Relaxed structures: Fm-3m LiF(100) on Immm K2PtS2(011)

8 cells of LiF(100) on 3 of K2PtS2(011), with [010] along [31-1]; the film is strained by +4.1% and −3.5% in the plane and −0.2% along its normal. The learned potential PET-MAD placed the film on the substrate, for up to three pairs of terminations. DFT then relaxed up to 6 Å on each side of the interface, with the rest of the substrate held and the rest of the film rigid, and the same atoms of each slab alone.

The interface (72 F, 24 K, 72 Li, 12 Pt and 24 S atoms), relaxed in r2SCAN+rVV10:
204
Lattice="-5.4152 -5.8401 0 5.4152 -5.8401 0 0 0 51.84" pbc="T T F"
K -0.001 -10.392 6.664
K -1.806 -4.552 6.664
K 1.804 -4.552 6.664
S -1.809 -7.822 7.03
S 1.802 -7.822 7.03
S -0.004 -1.982 7.03
Pt -3.616 -6.94 8.275
Pt -0.005 -6.94 8.275
Pt 3.605 -6.94 8.275
S -1.809 -6.007 9.499
S 1.801 -6.007 9.499
S -0.004 -0.167 9.499
K -1.806 -9.204 10.032
K 1.804 -9.204 10.032
K -0.001 -3.364 10.032
K -3.61 -6.247 12.152
K 0 -6.247 12.152
K 3.61 -6.247 12.152
S 0 -9.456 12.658
S -1.805 -3.615 12.658
S 1.805 -3.615 12.658
Pt -1.805 -8.528 13.881
Pt 1.805 -8.528 13.881
Pt 0 -2.688 13.881
S -3.61 -7.6 15.105
S 0 -7.6 15.105
S 3.61 -7.6 15.105
K 0 -10.809 15.611
K -1.805 -4.969 15.611
K 1.805 -4.969 15.611
K -1.805 -7.823 17.775
K 1.805 -7.823 17.775
K 0 -1.983 17.775
S -3.61 -5.192 18.281
S 0 -5.192 18.281
S 3.61 -5.192 18.281
Pt 0 -10.104 19.505
Pt -1.805 -4.264 19.505
Pt 1.805 -4.264 19.505
S -1.805 -9.176 20.728
S 1.805 -9.176 20.728
S 0 -3.336 20.728
K -3.61 -6.545 21.234
K 0 -6.545 21.234
K 3.61 -6.545 21.234
K 0.001 -9.42 23.369
K -1.804 -3.589 23.363
K 1.806 -3.581 23.37
S -1.807 -6.793 23.877
S 1.816 -6.777 23.886
S -0.011 -0.934 23.887
Pt -3.609 -5.854 25.104
Pt -0.002 -5.854 25.1
Pt 3.609 -5.848 25.132
S 0.02 -10.77 26.348
S -1.803 -4.939 26.333
S 1.781 -4.931 26.347
K 1.806 -8.187 26.737
K -0.004 -2.349 26.73
K -1.8 -8.182 26.764
Li -1.736 -5.315 28.98
Li 1.02 -5.318 29.024
Li -4.482 -5.322 29.055
F -3.085 -6.861 29.192
F -0.376 -6.864 29.181
F 2.335 -6.862 29.243
Li 3.69 -5.339 29.2
F -3.118 -3.813 29.233
F -0.351 -3.813 29.221
F -0.403 -9.655 29.342
F 2.364 -3.814 29.327
F -0.379 -1.024 29.25
Li -1.735 -2.434 29.45
Li -1.726 -8.253 29.528
Li 0.937 -8.264 29.492
Li 1.015 -2.426 29.482
F -1.73 -5.335 31.241
Li -0.374 -9.758 31.301
F -1.73 -8.225 31.345
F 0.974 -8.244 31.326
Li 2.324 -6.767 31.276
Li -3.083 -6.739 31.271
Li -0.378 -6.735 31.274
F 3.684 -5.353 31.271
F -4.437 -5.344 31.262
F 0.976 -5.342 31.26
Li -3.086 -3.925 31.258
Li -0.377 -3.925 31.254
Li 2.326 -3.919 31.295
F -1.731 -2.429 31.305
F 0.98 -2.41 31.321
Li -0.372 -0.932 31.277
F -0.378 -9.726 33.277
Li 0.977 -8.253 33.276
Li -1.733 -8.247 33.282
F -3.085 -6.783 33.28
F -0.376 -6.782 33.281
F 2.332 -6.792 33.276
Li -4.437 -5.339 33.285
Li -1.732 -5.333 33.284
Li 0.974 -5.338 33.285
Li 3.683 -5.344 33.286
F -3.085 -3.885 33.271
F -0.377 -3.885 33.271
F 2.332 -3.885 33.276
Li -1.732 -2.423 33.269
Li 0.975 -2.416 33.275
F -0.378 -0.953 33.275
Li -0.377 -9.717 35.263
F -1.731 -8.257 35.263
F 0.977 -8.257 35.263
Li -3.085 -6.797 35.263
Li -0.377 -6.797 35.263
Li 2.33 -6.797 35.263
F -4.439 -5.337 35.263
F -1.731 -5.337 35.263
F 0.977 -5.337 35.263
F 3.684 -5.337 35.263
Li -3.085 -3.877 35.263
Li -0.377 -3.877 35.263
Li 2.33 -3.877 35.263
F -1.731 -2.417 35.263
F 0.977 -2.417 35.263
Li -0.377 -0.957 35.263
F -0.377 -9.717 37.243
Li -1.731 -8.257 37.243
Li 0.977 -8.257 37.243
F -3.085 -6.797 37.243
F -0.377 -6.797 37.243
F 2.33 -6.797 37.243
Li -4.439 -5.337 37.243
Li -1.731 -5.337 37.243
Li 0.977 -5.337 37.243
Li 3.684 -5.337 37.243
F -3.085 -3.877 37.243
F -0.377 -3.877 37.243
F 2.33 -3.877 37.243
Li -1.731 -2.417 37.243
Li 0.977 -2.417 37.243
F -0.377 -0.957 37.243
Li -0.377 -9.717 39.223
F -1.731 -8.257 39.223
F 0.977 -8.257 39.223
Li -3.085 -6.797 39.223
Li -0.377 -6.797 39.223
Li 2.33 -6.797 39.223
F -4.439 -5.337 39.223
F -1.731 -5.337 39.223
F 0.977 -5.337 39.223
F 3.684 -5.337 39.223
Li -3.085 -3.877 39.223
Li -0.377 -3.877 39.223
Li 2.33 -3.877 39.223
F -1.731 -2.417 39.223
F 0.977 -2.417 39.223
Li -0.377 -0.957 39.223
F -0.377 -9.717 41.203
Li -1.731 -8.257 41.203
Li 0.977 -8.257 41.203
F -3.085 -6.797 41.203
F -0.377 -6.797 41.203
F 2.33 -6.797 41.203
Li -4.439 -5.337 41.203
Li -1.731 -5.337 41.203
Li 0.977 -5.337 41.203
Li 3.684 -5.337 41.203
F -3.085 -3.877 41.203
F -0.377 -3.877 41.203
F 2.33 -3.877 41.203
Li -1.731 -2.417 41.203
Li 0.977 -2.417 41.203
F -0.377 -0.957 41.203
Li -0.372 -9.714 43.193
F -1.728 -8.258 43.184
F 0.98 -8.258 43.184
Li -3.079 -6.795 43.193
Li -0.372 -6.795 43.193
Li 2.336 -6.795 43.193
F -4.435 -5.338 43.184
F -1.728 -5.338 43.184
F 0.98 -5.338 43.184
F 3.687 -5.338 43.184
Li -3.079 -3.874 43.193
Li -0.372 -3.874 43.193
Li 2.336 -3.874 43.193
F -1.728 -2.417 43.184
F 0.98 -2.417 43.184
Li -0.372 -0.954 43.193
Li -1.729 -8.258 45.121
Li 0.979 -8.258 45.121
Li -4.436 -5.338 45.121
Li -1.728 -5.338 45.121
Li 0.979 -5.338 45.121
Li 3.687 -5.338 45.121
Li -1.728 -2.418 45.121
Li 0.979 -2.418 45.121
F -0.373 -9.717 45.204
F -3.08 -6.797 45.204
F -0.373 -6.797 45.204
F 2.335 -6.797 45.204
F -3.08 -3.877 45.204
F -0.373 -3.877 45.204
F 2.335 -3.877 45.204
F -0.373 -0.957 45.204

The strained slab of Fm-3m LiF(100) alone (72 F and 72 Li atoms), relaxed in r2SCAN+rVV10:
144
Lattice="-5.4152 -5.8401 0 5.4152 -5.8401 0 0 0 30.24" pbc="T T F"
F -0.375 -9.72 7.173
Li -1.729 -8.263 7.233
Li 0.977 -8.262 7.233
F -3.082 -6.8 7.173
F -0.375 -6.8 7.173
F 2.333 -6.8 7.173
Li -4.436 -5.342 7.232
Li -1.729 -5.341 7.233
Li 0.978 -5.343 7.233
Li 3.686 -5.343 7.232
F -3.083 -3.88 7.173
F -0.375 -3.881 7.173
F 2.333 -3.88 7.173
Li -1.73 -2.421 7.232
Li 0.979 -2.422 7.232
F -0.375 -0.96 7.173
Li -0.376 -9.721 9.166
F -1.729 -8.26 9.178
F 0.979 -8.26 9.178
Li -3.084 -6.8 9.165
Li -0.377 -6.799 9.167
Li 2.331 -6.801 9.166
F -4.437 -5.34 9.178
F -1.729 -5.34 9.178
F 0.979 -5.34 9.178
F 3.686 -5.34 9.178
Li -3.083 -3.881 9.166
Li -0.377 -3.881 9.165
Li 2.331 -3.881 9.165
F -1.729 -2.42 9.178
F 0.979 -2.42 9.178
Li -0.376 -0.961 9.166
F -0.376 -9.72 11.158
Li -1.732 -8.261 11.158
Li 0.976 -8.26 11.158
F -3.084 -6.799 11.158
F -0.376 -6.799 11.158
F 2.332 -6.8 11.158
Li -4.439 -5.34 11.159
Li -1.731 -5.34 11.16
Li 0.976 -5.339 11.159
Li 3.684 -5.34 11.158
F -3.084 -3.88 11.158
F -0.376 -3.88 11.158
F 2.331 -3.88 11.158
Li -1.732 -2.42 11.158
Li 0.976 -2.42 11.158
F -0.376 -0.959 11.158
Li -0.377 -9.719 13.141
F -1.731 -8.259 13.141
F 0.976 -8.259 13.141
Li -3.085 -6.799 13.141
Li -0.377 -6.799 13.141
Li 2.33 -6.799 13.141
F -4.439 -5.339 13.141
F -1.731 -5.339 13.141
F 0.976 -5.339 13.141
F 3.684 -5.339 13.141
Li -3.085 -3.879 13.141
Li -0.377 -3.879 13.141
Li 2.33 -3.879 13.141
F -1.731 -2.419 13.141
F 0.976 -2.419 13.141
Li -0.377 -0.959 13.141
F -0.377 -9.719 15.121
Li -1.731 -8.259 15.121
Li 0.976 -8.259 15.121
F -3.085 -6.799 15.121
F -0.377 -6.799 15.121
F 2.33 -6.799 15.121
Li -4.439 -5.339 15.121
Li -1.731 -5.339 15.121
Li 0.976 -5.339 15.121
Li 3.684 -5.339 15.121
F -3.085 -3.879 15.121
F -0.377 -3.879 15.121
F 2.33 -3.879 15.121
Li -1.731 -2.419 15.121
Li 0.976 -2.419 15.121
F -0.377 -0.959 15.121
Li -0.377 -9.719 17.101
F -1.731 -8.259 17.101
F 0.976 -8.259 17.101
Li -3.085 -6.799 17.101
Li -0.377 -6.799 17.101
Li 2.33 -6.799 17.101
F -4.439 -5.339 17.101
F -1.731 -5.339 17.101
F 0.976 -5.339 17.101
F 3.684 -5.339 17.101
Li -3.085 -3.879 17.101
Li -0.377 -3.879 17.101
Li 2.33 -3.879 17.101
F -1.731 -2.419 17.101
F 0.976 -2.419 17.101
Li -0.377 -0.959 17.101
F -0.377 -9.719 19.081
Li -1.731 -8.259 19.081
Li 0.976 -8.259 19.081
F -3.085 -6.799 19.081
F -0.377 -6.799 19.081
F 2.33 -6.799 19.081
Li -4.439 -5.339 19.081
Li -1.731 -5.339 19.081
Li 0.976 -5.339 19.081
Li 3.684 -5.339 19.081
F -3.085 -3.879 19.081
F -0.377 -3.879 19.081
F 2.33 -3.879 19.081
Li -1.731 -2.419 19.081
Li 0.976 -2.419 19.081
F -0.377 -0.959 19.081
Li -0.372 -9.717 21.072
F -1.728 -8.26 21.063
F 0.98 -8.26 21.063
Li -3.079 -6.797 21.072
Li -0.372 -6.797 21.072
Li 2.336 -6.797 21.072
F -4.436 -5.34 21.063
F -1.728 -5.34 21.063
F 0.98 -5.34 21.063
F 3.687 -5.34 21.063
Li -3.079 -3.877 21.072
Li -0.372 -3.877 21.072
Li 2.336 -3.877 21.072
F -1.728 -2.42 21.063
F 0.98 -2.42 21.063
Li -0.372 -0.956 21.072
Li -1.729 -8.26 23
Li 0.979 -8.26 23
Li -4.436 -5.34 23
Li -1.729 -5.34 23
Li 0.979 -5.34 23
Li 3.687 -5.34 23
Li -1.729 -2.42 23
Li 0.979 -2.42 23
F -0.373 -9.719 23.082
F -3.08 -6.799 23.082
F -0.373 -6.799 23.082
F 2.335 -6.799 23.082
F -3.08 -3.879 23.082
F -0.373 -3.879 23.082
F 2.335 -3.879 23.082
F -0.373 -0.959 23.082
